Relaxed structures from a DFT study of the etch step (*N)2(*NH)SiF + HF(g) → (*N)(*NH)SiF2 + *NH (HF breaking the Si-N back bond (to *N), with a neighbouring group of the surface as the proton's relay) on β-Si3N4(0001) with 6.0 NH2 and 6.0 NH per nm²

They can include metastable forms and reference structures, such as a clean host or a free molecule. Learned potentials proposed many of the starting structures, and made any amorphous part.

A slab (F2H44N68Si45), relaxed in r2SCAN+rVV10 with the first 60 atoms held:
159
Lattice="13.1581 0 0 -6.5791 11.3953 0 0 0 25" pbc="T T F"
H 10.907 0.976 6
H 6.859 1.361 6
H 1.971 1.461 6
H 4.328 4.775 6
H 0.28 5.159 6
H 8.55 5.26 6
H -2.251 8.573 6
H 6.859 8.958 6
H 1.971 9.058 6
H 4.546 1.866 6.36
H -0.657 2.727 6.36
H 9.269 3.005 6.359
H -2.033 5.664 6.36
H 5.922 6.525 6.36
H 2.689 6.803 6.359
H 4.546 9.463 6.36
H -0.657 10.323 6.36
H -3.89 10.602 6.359
N 8.772 0 7.197
Si 10.487 0.212 7.197
Si 7.731 1.379 7.197
Si 1.52 2.207 7.197
N -0.203 2.392 7.197
N 4.609 2.426 7.197
N 8.752 2.779 7.197
N 2.193 3.798 7.197
Si 3.908 4.011 7.197
Si 1.152 5.177 7.197
Si 8.099 6.006 7.197
N -1.97 6.225 7.197
N 6.376 6.191 7.197
N 2.173 6.577 7.197
N -4.386 7.597 7.197
Si -2.672 7.809 7.197
Si 7.731 8.975 7.197
Si 1.52 9.804 7.197
N -0.203 9.989 7.197
N 4.609 10.023 7.197
N -4.406 10.375 7.197
N 4.386 0 8.649
N 10.985 1.02 8.649
N 1.97 1.372 8.649
N 6.783 1.406 8.649
Si 5.059 1.591 8.649
Si -1.152 2.42 8.649
Si 9.251 3.586 8.649
N -2.193 3.799 8.649
N 4.406 4.818 8.649
N 0.203 5.205 8.649
N 8.549 5.171 8.649
Si -1.52 5.389 8.649
Si 5.427 6.218 8.649
Si 2.672 7.384 8.649
N 4.386 7.597 8.649
N -2.173 8.617 8.649
N 1.97 8.969 8.649
N 6.782 9.003 8.649
Si 5.059 9.188 8.649
Si -1.152 10.017 8.649
Si -3.908 11.183 8.649
N 8.777 0.014 10.129
Si 10.5 0.206 10.108
Si 7.737 1.399 10.102
Si 1.486 2.19 10.132
N -0.233 2.409 10.099
N 4.603 2.411 10.092
N 8.757 2.8 10.095
Si 3.91 4 10.115
Si 1.158 5.184 10.117
Si 8.083 6.004 10.099
N -1.955 6.218 10.091
N 6.362 6.196 10.087
N 2.186 6.585 10.095
N 8.773 7.587 10.135
Si -2.665 7.799 10.099
Si 7.736 8.969 10.1
Si 1.515 9.819 10.093
N -0.208 9.993 10.084
N 4.626 10.018 10.094
N -4.35 10.325 10.061
N 2.189 3.778 10.182
N 1.845 1.205 11.541
Si 5.07 1.594 11.55
Si -1.204 2.458 11.547
Si 5.421 6.223 11.548
Si 2.673 7.431 11.539
N 1.951 8.994 11.543
Si -1.138 9.997 11.544
Si -3.847 11.108 11.51
N 10.997 1.015 11.566
N 6.789 1.445 11.554
Si 9.228 3.617 11.556
N 10.943 3.834 11.637
N 4.425 4.807 11.566
N 0.225 5.245 11.579
N 8.521 5.183 11.555
Si -1.498 5.407 11.555
N 4.393 7.608 11.628
N -2.15 8.597 11.551
N 6.81 9.051 11.567
Si 5.081 9.197 11.565
N -2.162 11.392 11.617
N 4.497 2.44 12.917
N -0.16 2.514 12.895
N 8.745 2.741 12.939
N -2.028 6.252 12.938
N 6.44 6.26 12.909
N 2.166 6.613 12.941
N -0.154 10.017 12.933
N 4.486 10.03 12.926
N -4.296 10.284 12.928
Si 10.462 0.23 13.028
Si 0.997 1.307 13.005
Si 7.712 1.381 13.018
Si 8.12 6.027 13.013
Si -2.668 7.832 13.02
Si 7.747 8.973 13.034
Si 1.54 9.819 13.013
Si 3.976 4.066 13.066
Si 1.149 5.248 13.059
N 8.753 0.019 13.174
N -4.367 7.606 13.185
F 0.083 0.062 13.407
N 2.295 4.034 13.392
H 4.088 1.806 13.593
H 9.511 2.676 13.61
H -0.324 3.237 13.591
H -2.489 5.618 13.591
H 2.93 6.566 13.612
H 6.075 6.893 13.618
H 4.066 9.394 13.601
H -3.54 10.226 13.608
H -0.503 10.688 13.616
H 2.025 3.288 14.01
F 1.902 1.45 14.326
N 10.827 1.154 14.444
N 6.696 1.317 14.416
N 0.102 5.135 14.431
N 8.667 5.186 14.421
N -2.206 8.719 14.431
N 6.743 8.872 14.431
N 2.083 9.01 14.443
H 6.032 2.068 14.544
H 8.376 4.228 14.546
N 4.592 4.885 14.454
H -0.655 5.8 14.498
H 5.582 5.012 14.595
H 1.75 8.071 14.605
H -1.222 8.899 14.568
H 6.098 9.632 14.594
H 11.782 1.367 14.677
H 10.309 0.87 15.263
H 7.18 1.105 15.277
H 4.098 4.699 15.314
H 0.581 5.025 15.313
H 8.618 5.713 15.281
H -2.649 8.407 15.284
H 7.235 8.625 15.278
H 2.03 9.574 15.28

A slab (F2H44N68Si45), relaxed in r2SCAN+rVV10 with the first 60 atoms held:
159
Lattice="13.1581 0 0 -6.5791 11.3953 0 0 0 25" pbc="T T F"
H 10.907 0.976 6
H 6.859 1.361 6
H 1.971 1.461 6
H 4.328 4.775 6
H 0.28 5.159 6
H 8.55 5.26 6
H -2.251 8.573 6
H 6.859 8.958 6
H 1.971 9.058 6
H 4.546 1.866 6.36
H -0.657 2.727 6.36
H 9.269 3.005 6.359
H -2.033 5.664 6.36
H 5.922 6.525 6.36
H 2.689 6.803 6.359
H 4.546 9.463 6.36
H -0.657 10.323 6.36
H -3.89 10.602 6.359
N 8.772 0 7.197
Si 10.487 0.212 7.197
Si 7.731 1.379 7.197
Si 1.52 2.207 7.197
N -0.203 2.392 7.197
N 4.609 2.426 7.197
N 8.752 2.779 7.197
N 2.193 3.798 7.197
Si 3.908 4.011 7.197
Si 1.152 5.177 7.197
Si 8.099 6.006 7.197
N -1.97 6.225 7.197
N 6.376 6.191 7.197
N 2.173 6.577 7.197
N -4.386 7.597 7.197
Si -2.672 7.809 7.197
Si 7.731 8.975 7.197
Si 1.52 9.804 7.197
N -0.203 9.989 7.197
N 4.609 10.023 7.197
N -4.406 10.375 7.197
N 4.386 0 8.649
N 10.985 1.02 8.649
N 1.97 1.372 8.649
N 6.783 1.406 8.649
Si 5.059 1.591 8.649
Si -1.152 2.42 8.649
Si 9.251 3.586 8.649
N -2.193 3.799 8.649
N 4.406 4.818 8.649
N 0.203 5.205 8.649
N 8.549 5.171 8.649
Si -1.52 5.389 8.649
Si 5.427 6.218 8.649
Si 2.672 7.384 8.649
N 4.386 7.597 8.649
N -2.173 8.617 8.649
N 1.97 8.969 8.649
N 6.782 9.003 8.649
Si 5.059 9.188 8.649
Si -1.152 10.017 8.649
Si -3.908 11.183 8.649
N 8.779 0.016 10.125
Si 10.502 0.208 10.108
Si 7.739 1.4 10.101
Si 1.487 2.19 10.132
N -0.232 2.41 10.098
N 4.604 2.411 10.09
N 8.756 2.801 10.095
Si 3.911 4.001 10.12
Si 1.158 5.182 10.118
Si 8.08 6.003 10.1
N -1.955 6.217 10.091
N 6.359 6.195 10.09
N 2.185 6.586 10.095
N 8.772 7.586 10.135
Si -2.665 7.798 10.099
Si 7.736 8.97 10.099
Si 1.516 9.823 10.09
N -0.206 9.99 10.082
N 4.626 10.018 10.095
N -4.351 10.326 10.061
N 2.189 3.779 10.185
N 1.845 1.206 11.541
Si 5.071 1.585 11.541
Si -1.201 2.46 11.547
Si 2.669 7.437 11.533
N 1.956 9.003 11.54
Si -1.137 9.992 11.542
Si -3.847 11.109 11.51
N 10.999 1.017 11.567
N 6.791 1.439 11.551
Si 9.228 3.618 11.555
N 10.943 3.834 11.637
N 4.423 4.802 11.579
N 0.226 5.244 11.581
N 8.516 5.183 11.557
Si -1.496 5.406 11.556
Si 5.417 6.218 11.553
N 4.39 7.609 11.635
N -2.149 8.593 11.551
N 6.81 9.051 11.568
Si 5.081 9.198 11.565
N -2.161 11.385 11.608
N 4.496 2.423 12.9
N -0.151 2.526 12.89
N 8.743 2.743 12.937
N -2.029 6.25 12.939
N 6.436 6.272 12.917
N 2.141 6.633 12.935
N -0.154 10.015 12.932
N 4.488 10.034 12.927
N -4.293 10.284 12.929
Si 10.462 0.235 13.029
Si 1.008 1.322 13.011
Si 7.708 1.385 13.019
Si 8.119 6.029 13.014
Si -2.668 7.83 13.021
Si 7.749 8.976 13.032
Si 1.54 9.824 13.01
Si 3.989 4.04 13.088
Si 1.148 5.251 13.063
N 8.753 0.023 13.175
N -4.368 7.606 13.185
F 0.093 0.078 13.421
N 2.309 4.059 13.421
H 4.176 1.798 13.629
H 9.505 2.685 13.613
H -0.332 3.235 13.595
H -2.489 5.615 13.592
H 2.874 6.652 13.634
H 6.099 6.946 13.604
H 4.074 9.399 13.605
H -3.537 10.227 13.608
H -0.506 10.685 13.614
H 2.048 3.342 14.079
F 1.914 1.466 14.328
N 10.83 1.157 14.444
N 6.696 1.329 14.42
N 0.103 5.142 14.436
N 8.665 5.186 14.421
N -2.206 8.717 14.431
N 6.74 8.874 14.429
N 2.077 9.014 14.448
H 8.364 4.231 14.549
N 4.696 4.643 14.536
H 5.647 4.979 14.513
H -0.659 5.801 14.504
H 6.069 2.105 14.587
H 1.677 8.107 14.636
H -1.223 8.901 14.569
H 6.104 9.642 14.587
H 11.787 1.354 14.687
H 4.127 5.209 15.145
H 10.296 0.894 15.259
H 7.182 1.076 15.269
H 0.574 5.016 15.32
H 8.607 5.714 15.281
H -2.651 8.409 15.284
H 7.242 8.646 15.276
H 2.04 9.603 15.269

A slab (F2H44N68Si45), relaxed in r2SCAN+rVV10 with the first 60 atoms held:
159
Lattice="13.1581 0 0 -6.5791 11.3953 0 0 0 25" pbc="T T F"
H 10.907 0.976 6
H 6.859 1.361 6
H 1.971 1.461 6
H 4.328 4.775 6
H 0.28 5.159 6
H 8.55 5.26 6
H -2.251 8.573 6
H 6.859 8.958 6
H 1.971 9.058 6
H 4.546 1.866 6.36
H -0.657 2.727 6.36
H 9.268 3.005 6.359
H -2.033 5.664 6.36
H 5.922 6.525 6.36
H 2.69 6.803 6.359
H 4.546 9.463 6.36
H -0.657 10.323 6.36
H -3.89 10.602 6.359
N 8.772 0 7.197
Si 10.487 0.212 7.197
Si 7.731 1.378 7.197
Si 1.52 2.207 7.197
N -0.203 2.392 7.197
N 4.609 2.426 7.197
N 8.752 2.779 7.197
N 2.193 3.798 7.197
Si 3.908 4.011 7.197
Si 1.152 5.177 7.197
Si 8.099 6.006 7.197
N -1.97 6.225 7.197
N 6.376 6.19 7.197
N 2.173 6.577 7.197
N -4.386 7.597 7.197
Si -2.672 7.809 7.197
Si 7.731 8.975 7.197
Si 1.52 9.804 7.197
N -0.203 9.989 7.197
N 4.609 10.023 7.197
N -4.406 10.375 7.197
N 4.386 0 8.649
N 10.985 1.02 8.649
N 1.97 1.372 8.649
N 6.782 1.406 8.649
Si 5.059 1.591 8.649
Si -1.152 2.42 8.649
Si 9.251 3.586 8.649
N -2.193 3.798 8.649
N 4.406 4.818 8.649
N 0.203 5.205 8.649
N 8.549 5.171 8.649
Si -1.52 5.39 8.649
Si 5.427 6.218 8.649
Si 2.672 7.384 8.649
N 4.386 7.597 8.649
N -2.173 8.617 8.649
N 1.97 8.969 8.649
N 6.782 9.003 8.649
Si 5.059 9.188 8.649
Si -1.152 10.017 8.649
Si -3.908 11.183 8.649
N 8.771 0.014 10.134
Si 10.493 0.21 10.109
Si 7.732 1.4 10.105
Si 1.507 2.214 10.095
N -0.22 2.409 10.114
N 4.597 2.411 10.093
N 8.764 2.794 10.098
N 2.188 3.801 10.148
Si 3.905 4.003 10.108
Si 1.154 5.195 10.118
Si 8.078 5.992 10.106
N -1.96 6.211 10.093
N 6.352 6.167 10.1
N 2.18 6.594 10.091
N 8.769 7.575 10.13
Si -2.67 7.795 10.1
Si 7.745 8.965 10.094
Si 1.508 9.816 10.097
N -0.216 9.992 10.093
N 4.62 10.021 10.093
N -4.355 10.328 10.072
N 1.885 1.275 11.48
Si 2.686 7.427 11.53
N 1.965 8.994 11.546
N 6.801 9.009 11.544
Si 5.088 9.186 11.545
Si -3.884 11.149 11.531
N 4.395 0.003 11.644
N 10.994 1.01 11.577
N 6.782 1.446 11.56
Si 5.057 1.6 11.56
Si -1.153 2.421 11.574
Si 9.251 3.603 11.559
N 4.371 4.801 11.576
N 0.218 5.247 11.583
N 8.527 5.167 11.561
Si -1.506 5.397 11.561
Si 5.404 6.195 11.563
N 4.4 7.604 11.626
N -2.178 8.606 11.552
Si -1.162 10.002 11.552
N -2.187 3.803 11.658
H 1.007 1.033 11.936
N 4.475 2.454 12.923
N 8.756 2.719 12.938
N 6.416 6.206 12.937
N -2.06 6.26 12.921
N 2.208 6.58 12.91
N -0.159 10.002 12.932
N 4.574 10.047 12.933
N -4.443 10.331 12.915
Si 10.462 0.205 13.024
Si 7.711 1.366 13.02
N -0.228 2.343 13.045
Si 3.836 4.037 13.05
Si 8.11 6.009 13.019
Si -2.702 7.843 13.021
Si 7.712 8.963 13.02
Si 1.533 9.799 13.02
Si 1.114 5.304 13.081
N 8.757 0.003 13.175
N 8.757 7.6 13.182
N 2.118 3.902 13.338
H 4.065 1.799 13.579
H -2.464 5.628 13.61
H 2.924 6.584 13.631
H 6.064 6.862 13.633
H 4.184 9.407 13.624
H -0.521 10.641 13.636
H 9.469 2.757 13.66
H -3.845 10.488 13.718
H -0.969 2.348 13.753
Si 1.227 2.587 13.881
F 2.161 1.35 14.261
N 6.698 1.314 14.413
N 4.346 4.916 14.438
N 8.663 5.176 14.433
N -2.24 8.711 14.437
N 6.718 8.883 14.431
N 2.089 8.984 14.437
N 10.906 1.024 14.501
H 6.014 2.046 14.538
N 0.221 5.524 14.519
H -0.608 6.094 14.463
H 8.291 4.251 14.597
H 5.328 5.081 14.595
H 1.738 8.056 14.626
H -1.256 8.86 14.603
H 6.073 9.641 14.595
H 11.814 0.828 14.902
H 10.206 0.935 15.224
H 0.131 4.785 15.196
H 7.135 1.052 15.284
H 3.839 4.732 15.291
H 8.629 5.733 15.276
H -2.713 8.422 15.281
H 7.224 8.649 15.274
H 2.073 9.553 15.273
F 0.664 2.843 15.38
